Relaxed structures: P4/nmm WO3(001) on P21 HfZrO4(001) [ferroelectric hafnia (100)]

1 cell of WO3(001) on 1 of HfZrO4(001), with [010] along [100]; the film is strained by −4.6% and −5.0% in the plane and +4.3% along its normal. The learned potential PET-MAD placed the film on the substrate, for up to three pairs of terminations. DFT then relaxed up to 6 Å on each side of the interface, with the rest of the substrate held and the rest of the film rigid, and the same atoms of each slab alone.

The interface (8 Hf, 68 O, 12 W and 8 Zr atoms), relaxed in r2SCAN+rVV10:
96
Lattice="5.0394 0 0 0 5.0603 0 0 0 60.48" pbc="T T F"
O 5.006 1.251 7.095
O 2.551 3.938 7.27
Zr 3.819 2.526 8.053
Zr 1.22 0.051 8.203
O 2.286 1.614 8.906
O 4.958 3.786 9.176
O 4.916 1.265 9.699
O 2.312 4.186 10.024
Hf 1.201 2.529 10.631
Hf 3.86 0.02 10.948
O 2.828 1.747 11.524
O 0.189 3.791 11.933
O 0.182 1.266 12.25
O 2.894 4.362 12.737
Zr 3.859 2.51 13.267
Zr 1.175 5.04 13.597
O 2.14 1.832 14.128
O 4.842 3.784 14.671
O 4.833 1.252 14.841
O 2.173 4.335 15.366
Hf 1.164 2.516 15.888
Hf 3.871 5.046 16.223
O 2.862 1.805 16.745
O 0.202 3.782 17.271
O 0.193 1.254 17.441
O 2.895 4.362 17.983
Zr 3.86 2.51 18.514
Zr 1.176 5.04 18.844
O 2.141 1.832 19.375
O 4.843 3.784 19.918
O 4.834 1.252 20.087
O 2.174 4.335 20.613
Hf 1.165 2.516 21.135
Hf 3.872 5.046 21.47
O 2.863 1.805 21.992
O 0.196 3.79 22.477
O 0.18 1.256 22.749
O 2.872 4.325 23.225
Zr 3.855 2.533 23.789
Zr 1.203 5.058 24.09
O 2.221 1.74 24.69
O 4.902 3.818 25.048
O 4.892 1.279 25.486
O 2.258 4.174 25.896
Hf 1.161 2.58 26.501
Hf 3.832 0.033 26.673
O 2.551 1.462 27.408
O 4.936 3.739 27.62
O 0.059 1.185 28.331
W 0.199 1.172 30.039
O 1.764 0.158 30.296
O 1.176 2.739 30.357
O 3.661 2.152 30.488
O 4.249 4.667 30.457
W 2.717 3.696 30.875
O 0.24 1.183 32.419
O 2.656 3.74 32.593
W 0.207 1.191 34.15
O 1.746 0.212 34.538
O 3.695 2.173 34.535
O 1.174 2.743 34.536
O 4.264 4.705 34.539
W 2.72 3.722 34.911
O 0.203 1.194 36.524
O 2.726 3.725 36.643
W 0.2 1.192 38.256
O 1.746 0.212 38.629
O 3.695 2.173 38.626
O 1.174 2.743 38.627
O 4.264 4.705 38.63
W 2.72 3.722 39.002
O 0.203 1.194 40.615
O 2.726 3.725 40.734
W 0.2 1.192 42.346
O 1.746 0.212 42.72
O 3.695 2.173 42.717
O 1.174 2.743 42.718
O 4.264 4.705 42.721
W 2.72 3.722 43.093
O 0.203 1.194 44.706
O 2.726 3.725 44.825
W 0.2 1.192 46.437
O 1.746 0.212 46.81
O 3.695 2.173 46.808
O 1.174 2.743 46.808
O 4.264 4.705 46.811
W 2.72 3.722 47.184
O 0.203 1.191 48.874
O 2.722 3.722 48.911
W 0.206 1.19 50.584
O 1.727 0.229 51.086
O 3.725 2.155 51.091
O 1.165 2.719 51.081
O 4.285 4.726 51.083
W 2.725 3.72 51.464
O 2.723 3.728 53.148

The strained slab of P4/nmm WO3(001) alone (36 O and 12 W atoms), relaxed in r2SCAN+rVV10:
48
Lattice="5.0394 0 0 0 5.0603 0 0 0 38.4" pbc="T T F"
O 0.179 1.215 6.824
W 0.184 1.218 8.51
O 1.762 0.224 8.88
O 3.646 2.209 8.889
O 1.173 2.802 8.874
O 4.236 4.693 8.884
W 2.704 3.748 9.386
O 0.188 1.216 10.95
O 2.7 3.75 11.107
W 0.185 1.217 12.678
O 1.729 0.237 13.066
O 3.678 2.198 13.063
O 1.157 2.769 13.064
O 4.247 4.731 13.067
W 2.703 3.747 13.439
O 0.186 1.219 15.052
O 2.709 3.75 15.171
W 0.183 1.217 16.784
O 1.729 0.237 17.157
O 3.678 2.198 17.154
O 1.157 2.769 17.155
O 4.247 4.731 17.158
W 2.703 3.747 17.53
O 0.186 1.219 19.143
O 2.709 3.75 19.262
W 0.183 1.217 20.875
O 1.729 0.237 21.248
O 3.678 2.198 21.245
O 1.157 2.769 21.246
O 4.247 4.731 21.249
W 2.703 3.747 21.621
O 0.186 1.219 23.234
O 2.709 3.75 23.353
W 0.183 1.217 24.965
O 1.729 0.237 25.338
O 3.678 2.198 25.336
O 1.157 2.769 25.337
O 4.247 4.731 25.34
W 2.703 3.747 25.712
O 0.186 1.216 27.402
O 2.705 3.748 27.439
W 0.189 1.216 29.112
O 1.71 0.254 29.614
O 3.708 2.18 29.619
O 1.149 2.744 29.61
O 4.268 4.751 29.611
W 2.708 3.745 29.992
O 2.705 3.754 31.677

The interface (8 Hf, 68 O, 12 W and 8 Zr atoms), relaxed in r2SCAN+rVV10:
96
Lattice="5.0394 0 0 0 5.0603 0 0 0 60.48" pbc="T T F"
O 0.007 1.216 7.208
O 2.485 3.902 7.398
Hf 1.207 2.496 8.137
Hf 3.809 0.032 8.319
O 2.71 1.572 9.004
O 0.101 3.769 9.245
O 0.096 1.246 9.791
O 2.776 4.206 10.132
Zr 3.832 2.51 10.748
Zr 1.189 0.005 11.039
O 2.172 1.769 11.629
O 4.861 3.786 12.062
O 4.843 1.26 12.367
O 2.172 4.335 12.845
Hf 1.163 2.516 13.367
Hf 3.87 5.046 13.702
O 2.861 1.805 14.224
O 0.201 3.782 14.75
O 0.192 1.254 14.92
O 2.894 4.362 15.463
Zr 3.859 2.51 15.993
Zr 1.175 5.04 16.323
O 2.14 1.832 16.854
O 4.842 3.784 17.397
O 4.833 1.252 17.566
O 2.173 4.335 18.092
Hf 1.164 2.516 18.614
Hf 3.871 5.046 18.949
O 2.862 1.805 19.471
O 0.202 3.782 19.997
O 0.193 1.254 20.166
O 2.895 4.362 20.709
Zr 3.86 2.51 21.24
Zr 1.176 5.04 21.57
O 2.141 1.832 22.1
O 4.85 3.792 22.592
O 4.841 1.255 22.868
O 2.195 4.304 23.335
Hf 1.167 2.539 23.881
Hf 3.839 0.01 24.204
O 2.771 1.721 24.795
O 0.161 3.832 25.137
O 0.121 1.296 25.55
O 2.838 4.231 26.001
Zr 3.883 2.596 26.618
Zr 1.219 0.06 26.753
O 2.425 1.545 27.519
O 0.152 3.752 27.73
O 4.871 1.19 28.406
W 4.612 1.152 30.101
O 3.052 0.123 30.268
O 3.641 2.718 30.385
O 1.155 2.126 30.609
O 0.56 4.657 30.575
W 2.092 3.674 30.926
O 4.527 1.171 32.473
O 2.201 3.751 32.641
W 4.583 1.184 34.203
O 3.047 0.204 34.587
O 1.097 2.165 34.59
O 3.615 2.732 34.591
O 0.525 4.694 34.588
W 2.071 3.715 34.963
O 4.593 1.183 36.576
O 2.078 3.712 36.695
W 4.591 1.185 38.307
O 3.047 0.204 38.678
O 1.097 2.165 38.68
O 3.615 2.732 38.682
O 0.525 4.694 38.679
W 2.071 3.715 39.054
O 4.593 1.183 40.667
O 2.078 3.712 40.786
W 4.591 1.185 42.398
O 3.047 0.204 42.768
O 1.097 2.165 42.771
O 3.615 2.732 42.772
O 0.525 4.694 42.769
W 2.071 3.715 43.145
O 4.593 1.183 44.757
O 2.078 3.712 44.877
W 4.591 1.185 46.489
O 3.047 0.204 46.859
O 1.097 2.165 46.862
O 3.615 2.732 46.863
O 0.525 4.694 46.86
W 2.071 3.715 47.235
O 4.593 1.186 48.926
O 2.074 3.715 48.963
W 4.597 1.186 50.636
O 3.076 0.222 51.143
O 1.078 2.148 51.138
O 3.637 2.711 51.135
O 0.517 4.718 51.133
W 2.077 3.717 51.515
O 2.074 3.709 53.2
